Relaxed structures: β-Al0.75Ga1.25O3/β-Al1.25In0.5Ga0.25O3 on β-Al1.25In0.5Ga0.25O3(010)

Each layer is strained to the substrate's lattice, and an alloy is one ordered cell. In a superlattice, the layers' middles were held while the interfaces relaxed.

A superlattice of the two layers (Al28Ga21In7O84), relaxed in r2SCAN:
140
Lattice="5.796 0 0 -2.7729 12.0234 0 0 0 21.0383" pbc="T T T"
Al 2.975 4.034 0.031
In -0.004 7.948 0.03
O 1.515 0.011 1.388
O 4.302 0.094 1.447
Al 1.417 1.895 1.433
Ga 1.68 10.191 1.419
O 1.624 3.862 1.456
O 4.155 4.034 1.492
Ga 0.014 4.854 1.451
Ga 2.952 7.011 1.51
O 1.445 8.121 1.596
O -1.283 7.95 1.664
Ga 4.395 1.144 2.941
O 0.253 1.963 2.924
O 2.778 2.12 2.945
O 0.104 5.986 2.912
O 0.21 9.904 2.94
O 2.86 10.124 2.932
Ga -1.313 10.999 2.917
Al 2.985 4.062 2.965
O 2.869 5.929 2.973
Al 0.012 7.913 3.002
O 1.517 0.05 4.418
O 4.303 0.053 4.418
Al 1.421 1.945 4.418
O 1.629 3.902 4.418
O 4.181 4.05 4.418
Ga 0.026 4.91 4.418
Ga 2.979 7.069 4.418
O -1.176 7.921 4.418
O 1.368 8.061 4.418
Ga 1.616 10.108 4.418
Ga 4.389 1.144 5.891
O 0.241 1.979 5.891
O 2.781 2.136 5.891
Al 2.995 4.094 5.891
O 0.104 6.003 5.891
O 2.9 5.972 5.891
Al 0.002 7.892 5.891
O 0.199 9.884 5.891
O 2.862 10.059 5.891
Ga -1.334 10.979 5.891
O 4.192 4.057 7.33
O -1.174 7.906 7.336
O 1.371 8.059 7.348
O 1.523 0.038 7.373
O 4.3 0.068 7.374
Al 1.418 1.92 7.373
O 1.626 3.897 7.358
Ga 0.03 4.934 7.391
Ga 2.979 7.061 7.358
Ga 1.617 10.143 7.379
O 2.779 2.115 8.839
Al 2.996 4.057 8.773
O 2.88 5.95 8.829
Al 0.029 7.93 8.765
O 0.213 9.918 8.825
Ga 4.381 1.132 8.871
O 0.254 1.902 8.856
O 0.126 5.996 8.914
O 2.849 10.126 8.867
Ga -1.321 10.989 8.872
O 4.293 4.056 10.12
O -1.235 8 10.121
O 1.522 3.842 10.22
Ga 2.981 7.114 10.244
O 1.441 8.154 10.181
Al 0.048 4.878 10.292
O 4.304 0.111 10.396
Al 1.37 1.853 10.369
Ga 1.665 10.207 10.387
O -1.275 11.999 10.409
O 2.755 1.925 11.841
In 3.003 4.084 11.781
O 2.887 6.208 11.842
In 0.036 7.904 11.775
Al 4.354 1.054 11.886
O 0.165 1.84 11.863
O 0.105 5.725 11.861
O 0.254 10.116 11.886
O 2.887 10.207 11.922
Al -1.319 11.022 11.891
O 4.31 0.105 13.376
Al 1.316 1.783 13.393
O 1.462 3.733 13.369
O 4.35 3.97 13.361
Al 0.059 4.823 13.389
Ga 2.975 7.189 13.381
O -1.277 8.094 13.359
O 1.523 8.316 13.353
Al 1.682 10.269 13.404
O -1.288 11.954 13.391
Al 4.338 0.999 14.907
O 0.159 1.757 14.907
O 2.737 1.861 14.907
In 2.962 4.015 14.907
O 0.141 5.769 14.907
O 2.864 6.169 14.907
In 0.09 7.971 14.907
O 0.283 10.167 14.907
O 2.852 10.274 14.907
Al -1.321 11.021 14.907
O 4.308 0.109 16.44
Al 1.302 1.742 16.44
O 1.439 3.718 16.44
O 4.353 3.993 16.44
Al 0.059 4.843 16.44
Ga 2.986 7.171 16.44
O -1.284 8.102 16.44
O 1.556 8.333 16.44
Al 1.699 10.295 16.44
O -1.294 11.924 16.44
Al 4.351 1.028 17.947
O 2.864 10.264 17.949
O 0.158 1.82 17.968
O 2.747 1.892 17.975
In 2.985 4.043 18.017
O 0.077 5.719 17.983
O 2.82 6.159 17.951
In 0.071 7.926 17.993
O 0.283 10.145 17.97
Al -1.312 11.016 17.964
O 4.314 0.086 19.435
Al 1.691 10.253 19.444
Al 1.364 1.831 19.468
Al 0.018 4.789 19.514
Ga 2.938 7.079 19.536
O -1.346 8.053 19.501
O 1.528 8.281 19.521
O -1.274 11.988 19.461
O 1.513 3.797 19.591
O 4.245 4.015 19.696
O 0.105 5.824 20.923
O 2.895 10.221 20.923
Ga 4.374 1.115 20.96
O 0.243 1.897 20.982
O 2.77 2.094 21.002
O 2.868 5.975 21.01
O 0.25 10.127 20.951
Al -1.316 11.049 20.954
